Relaxed surfaces of CrSSe (Imma)

Miller indices refer to the conventional cell with roughly a = 7.2 Å, b = 6.9 Å, c = 10.0 Å. A slab's termination, or an adsorbate's site, needn't be the most stable one. Unless it was free, the lattice is the bulk crystal's, which may come from another functional.

A (101) slab (16 Cr, 16 S and 16 Se atoms, net moment 34 μB), relaxed in r2SCAN with the first 26 atoms held:
48
Lattice="6.927 0 0 0.2577 11.8453 0 0 0 25.8284" pbc="T T F"
Se 4.946 3.296 5.843
Se 3.718 5.351 5.865
S 1.322 2.612 5.963
S 0.283 5.957 5.985
S 4.845 8.623 5.958
S 3.459 0.007 6.079
Cr 6.887 3.975 7.25
Cr 5.351 6.758 7.254
Cr 3.787 9.931 7.417
Cr 1.8 1.022 7.452
Cr 4.871 1.147 7.52
Cr 1.806 6.461 7.6
S 3.476 7.743 8.396
S 6.788 1.91 8.462
S 1.899 10.783 8.519
S 5.252 4.902 8.712
Se 7.036 7.758 8.773
Se 5.384 10.885 8.845
Se 3.281 2.015 9.009
Se 1.669 4.657 8.993
Cr 6.724 5.736 10.264
Cr 3.39 11.659 10.264
Se 1.301 0.766 11.664
Se 6.589 3.676 11.664
Se 4.893 6.689 11.664
Se 3.254 9.599 11.664
S 4.676 0.684 11.833
S 1.407 6.631 11.827
S 3.117 3.706 11.924
S 6.711 9.623 11.914
Cr 1.356 4.72 13.127
Cr 4.876 4.689 13.125
Cr 6.669 7.587 13.102
Cr 1.54 10.621 13.113
Cr 4.948 10.61 13.14
Cr 3.046 1.686 13.16
S 1.334 2.722 14.542
S 6.571 5.652 14.481
S 4.953 8.61 14.525
S 3.233 11.563 14.497
Se 4.862 2.661 14.715
Se 3.137 5.745 14.712
Se 1.546 8.579 14.69
Se 6.725 11.659 14.705
Cr 2.995 3.647 15.487
Cr 6.608 9.55 15.462
Se 2.897 3.592 17.597
Se 6.509 9.486 17.569

A (101) slab with CO2H added as an adsorbate (1 C, 16 Cr, 1 H, 2 O, 16 S and 16 Se atoms, net moment 35.2 μB), relaxed in r2SCAN with the first 26 atoms held:
52
Lattice="6.927 0 0 0.2577 11.8453 0 0 0 25.8284" pbc="T T F"
Se 2.921 3.59 5.712
Se 6.512 9.52 5.709
Cr 3.019 3.649 7.822
Cr 6.611 9.573 7.82
Se 4.88 2.665 8.615
Se 3.141 5.75 8.612
Se 1.544 8.588 8.612
Se 6.734 11.675 8.612
S 1.359 2.715 8.774
S 4.952 8.638 8.773
S 6.586 5.657 8.86
S 3.252 11.583 8.856
Cr 3.064 1.725 10.177
Cr 1.397 4.687 10.177
Cr 4.861 4.687 10.177
Cr 6.657 7.648 10.177
Cr 1.526 10.609 10.177
Cr 4.989 10.609 10.177
S 3.131 3.713 11.45
S 6.724 9.636 11.45
S 4.697 0.694 11.537
S 1.362 6.617 11.537
Se 1.301 0.766 11.664
Se 6.589 3.676 11.664
Se 4.893 6.689 11.664
Se 3.254 9.599 11.664
Cr 6.721 5.774 13.049
Cr 3.371 11.617 13.112
Se 3.098 1.98 14.353
Se 1.625 4.665 14.418
Se 6.99 7.812 14.541
Se 5.37 10.945 14.522
S 5.247 5.025 14.677
S 3.408 7.836 14.856
S 1.893 10.808 14.868
S 6.719 1.969 15.045
Cr 4.735 1.209 15.768
Cr 1.766 6.513 15.753
Cr 3.763 9.924 15.913
Cr 1.667 0.928 16.112
Cr 6.766 4.056 16.119
Cr 5.251 6.993 16.074
S 3.549 0.034 17.299
S 0.177 6.097 17.321
Se 4.742 3.44 17.445
Se 3.643 5.575 17.472
S 4.712 8.696 17.512
O 0.402 0.383 17.64
S 1.38 2.776 17.814
C 0.431 1.424 18.332
O 6.697 1.501 19.468
H 6.218 0.664 19.594

A (101) slab (16 Cr, 16 S and 16 Se atoms, net moment 34.2 μB), relaxed in r2SCAN with the first 26 atoms held:
48
Lattice="6.927 0 0 0.2577 11.8453 0 0 0 25.8284" pbc="T T F"
Se 2.921 3.59 5.712
Se 6.512 9.52 5.709
Cr 3.019 3.649 7.822
Cr 6.611 9.573 7.82
Se 4.88 2.665 8.615
Se 3.141 5.75 8.612
Se 1.544 8.588 8.612
Se 6.734 11.675 8.612
S 1.359 2.715 8.774
S 4.952 8.638 8.773
S 6.586 5.657 8.86
S 3.252 11.583 8.856
Cr 3.064 1.725 10.177
Cr 1.397 4.687 10.177
Cr 4.861 4.687 10.177
Cr 6.657 7.648 10.177
Cr 1.526 10.609 10.177
Cr 4.989 10.609 10.177
S 3.131 3.713 11.45
S 6.724 9.636 11.45
S 4.697 0.694 11.537
S 1.362 6.617 11.537
Se 1.301 0.766 11.664
Se 6.589 3.676 11.664
Se 4.893 6.689 11.664
Se 3.254 9.599 11.664
Cr 6.717 5.791 13.085
Cr 3.36 11.615 13.144
Se 3.273 2.003 14.327
Se 1.658 4.658 14.331
Se 5.378 10.881 14.504
S 5.256 4.902 14.619
Se 7.05 7.775 14.572
S 1.885 10.77 14.85
S 6.785 1.901 14.879
S 3.477 7.741 14.94
Cr 1.815 6.446 15.74
Cr 4.863 1.151 15.824
Cr 1.799 1.025 15.9
Cr 3.788 9.92 15.941
Cr 6.889 3.965 16.082
Cr 5.352 6.761 16.071
S 3.461 0.007 17.27
S 0.278 5.952 17.345
S 1.325 2.618 17.383
S 4.858 8.622 17.39
Se 4.937 3.297 17.485
Se 3.718 5.364 17.459

A (101) slab with CO2H added as an adsorbate (1 C, 16 Cr, 1 H, 2 O, 16 S and 16 Se atoms, net moment 35.2 μB), relaxed in r2SCAN with the first 26 atoms held:
52
Lattice="6.927 0 0 0.2577 11.8453 0 0 0 25.8284" pbc="T T F"
Se 2.921 3.59 5.712
Se 6.512 9.52 5.709
Cr 3.019 3.649 7.822
Cr 6.611 9.573 7.82
Se 4.88 2.665 8.615
Se 3.141 5.75 8.612
Se 1.544 8.588 8.612
Se 6.734 11.675 8.612
S 1.359 2.715 8.774
S 4.952 8.638 8.773
S 6.586 5.657 8.86
S 3.252 11.583 8.856
Cr 3.064 1.725 10.177
Cr 1.397 4.687 10.177
Cr 4.861 4.687 10.177
Cr 6.657 7.648 10.177
Cr 1.526 10.609 10.177
Cr 4.989 10.609 10.177
S 3.131 3.713 11.45
S 6.724 9.636 11.45
S 4.697 0.694 11.537
S 1.362 6.617 11.537
Se 1.301 0.766 11.664
Se 6.589 3.676 11.664
Se 4.893 6.689 11.664
Se 3.254 9.599 11.664
Cr 6.719 5.798 13.07
Cr 3.369 11.612 13.113
Se 3.071 1.969 14.368
Se 1.649 4.67 14.408
Se 7.032 7.836 14.528
Se 5.384 10.947 14.502
S 5.252 4.999 14.662
S 3.452 7.831 14.836
S 1.907 10.792 14.867
S 6.72 1.942 15.077
Cr 1.801 6.524 15.745
Cr 4.73 1.198 15.755
Cr 3.787 9.918 15.898
Cr 5.299 6.966 16.038
Cr 1.667 0.907 16.147
Cr 6.813 4.057 16.115
S 3.591 0.023 17.304
S 0.211 6.106 17.314
Se 4.777 3.433 17.431
Se 3.689 5.58 17.463
S 4.745 8.687 17.476
O 0.497 0.115 17.622
S 1.463 2.846 17.636
C 0.124 0.792 18.58
O 0.393 2.045 18.786
H 6.431 0.364 19.371

A (101) slab with CO2H added as an adsorbate (1 C, 16 Cr, 1 H, 2 O, 16 S and 16 Se atoms, net moment 33.2 μB), relaxed in r2SCAN with the first 26 atoms held:
52
Lattice="6.927 0 0 0.2577 11.8453 0 0 0 25.8284" pbc="T T F"
Se 2.921 3.59 5.712
Se 6.512 9.52 5.709
Cr 3.019 3.649 7.822
Cr 6.611 9.573 7.82
Se 4.88 2.665 8.615
Se 3.141 5.75 8.612
Se 1.544 8.588 8.612
Se 6.734 11.675 8.612
S 1.359 2.715 8.774
S 4.952 8.638 8.773
S 6.586 5.657 8.86
S 3.252 11.583 8.856
Cr 3.064 1.725 10.177
Cr 1.397 4.687 10.177
Cr 4.861 4.687 10.177
Cr 6.657 7.648 10.177
Cr 1.526 10.609 10.177
Cr 4.989 10.609 10.177
S 3.131 3.713 11.45
S 6.724 9.636 11.45
S 4.697 0.694 11.537
S 1.362 6.617 11.537
Se 1.301 0.766 11.664
Se 6.589 3.676 11.664
Se 4.893 6.689 11.664
Se 3.254 9.599 11.664
Cr 6.63 5.685 13.073
Cr 3.451 11.673 13.133
Se 1.689 4.742 14.348
Se 6.682 7.84 14.45
Se 3.431 1.856 14.613
S 1.876 10.852 14.627
S 5.233 4.892 14.734
Se 5.138 10.698 14.704
S 6.866 1.888 14.816
S 3.204 7.812 15.163
Cr 1.399 6.667 15.554
Cr 5.156 0.873 16.025
Cr 1.691 0.895 16.087
Cr 6.982 3.873 16.054
Cr 5.133 6.808 16.198
Cr 3.304 10.005 16.29
O 0.433 11.745 17.094
S 0.267 6.029 17.302
S 1.498 2.78 17.38
O 1.583 9.822 17.395
S 3.478 0.085 17.482
S 4.72 8.604 17.524
C 0.59 10.56 17.555
Se 5.213 3.314 17.699
Se 3.901 5.22 17.695
H 6.684 10.159 18.146

A (101) slab with CO2H added as an adsorbate (1 C, 16 Cr, 1 H, 2 O, 16 S and 16 Se atoms, net moment 33.3 μB), relaxed in r2SCAN with the first 26 atoms held:
52
Lattice="6.927 0 0 0.2577 11.8453 0 0 0 25.8284" pbc="T T F"
Se 2.921 3.59 5.712
Se 6.512 9.52 5.709
Cr 3.019 3.649 7.822
Cr 6.611 9.573 7.82
Se 4.88 2.665 8.615
Se 3.141 5.75 8.612
Se 1.544 8.588 8.612
Se 6.734 11.675 8.612
S 1.359 2.715 8.774
S 4.952 8.638 8.773
S 6.586 5.657 8.86
S 3.252 11.583 8.856
Cr 3.064 1.725 10.177
Cr 1.397 4.687 10.177
Cr 4.861 4.687 10.177
Cr 6.657 7.648 10.177
Cr 1.526 10.609 10.177
Cr 4.989 10.609 10.177
S 3.131 3.713 11.45
S 6.724 9.636 11.45
S 4.697 0.694 11.537
S 1.362 6.617 11.537
Se 1.301 0.766 11.664
Se 6.589 3.676 11.664
Se 4.893 6.689 11.664
Se 3.254 9.599 11.664
Cr 6.694 5.764 13.106
Cr 3.379 11.631 13.13
Se 1.605 4.596 14.371
Se 3.05 1.873 14.522
Se 7.002 7.809 14.501
S 5.179 4.922 14.604
S 1.857 10.724 14.638
Se 5.325 10.967 14.593
S 3.397 7.767 14.867
S 6.542 1.896 14.961
Cr 1.74 6.459 15.706
Cr 3.689 9.927 15.85
Cr 5.296 6.853 15.994
Cr 1.419 0.813 16.078
Cr 4.681 1.184 16.147
Cr 6.792 3.956 16.095
S 0.186 6.018 17.297
S 4.812 8.676 17.322
O 0.648 11.376 17.266
S 3.415 11.668 17.312
S 1.268 2.716 17.36
Se 3.618 5.562 17.413
Se 4.748 3.474 17.539
O 5.66 0.867 17.918
C 6.711 11.755 18.091
H 6.643 11.203 19.038

A (101) slab (16 Cr, 16 S and 16 Se atoms, net moment 34.2 μB), relaxed in r2SCAN with the first 26 atoms held:
48
Lattice="6.927 0 0 0.2577 11.8453 0 0 0 25.8284" pbc="T T F"
Se 2.921 3.59 5.712
Se 6.512 9.52 5.709
Cr 3.019 3.649 7.822
Cr 6.611 9.573 7.82
Se 4.88 2.665 8.615
Se 3.141 5.75 8.612
Se 1.544 8.588 8.612
Se 6.734 11.675 8.612
S 1.359 2.715 8.774
S 4.952 8.638 8.773
S 6.586 5.657 8.86
S 3.252 11.583 8.856
Cr 3.064 1.725 10.177
Cr 1.397 4.687 10.177
Cr 4.861 4.687 10.177
Cr 6.657 7.648 10.177
Cr 1.526 10.609 10.177
Cr 4.989 10.609 10.177
S 3.131 3.713 11.45
S 6.724 9.636 11.45
S 4.697 0.694 11.537
S 1.362 6.617 11.537
Se 1.301 0.766 11.664
Se 6.589 3.676 11.664
Se 4.893 6.689 11.664
Se 3.254 9.599 11.664
Cr 6.686 5.738 13.052
Cr 3.381 11.632 13.155
Se 3.395 2.038 14.319
Se 1.729 4.771 14.33
Se 6.9 7.832 14.461
Se 5.423 10.904 14.491
S 5.295 4.907 14.687
S 6.908 1.932 14.861
S 1.94 10.815 14.916
S 3.453 7.792 15.056
Cr 1.632 6.671 15.602
Cr 4.997 1.158 15.813
Cr 1.925 1.091 15.895
Cr 3.864 9.985 15.99
Cr 0.087 3.975 16.065
Cr 5.321 6.772 16.167
S 3.573 0.082 17.289
S 0.388 6.033 17.323
S 1.509 2.694 17.37
S 4.976 8.713 17.426
Se 5.204 3.309 17.622
Se 3.921 5.261 17.634
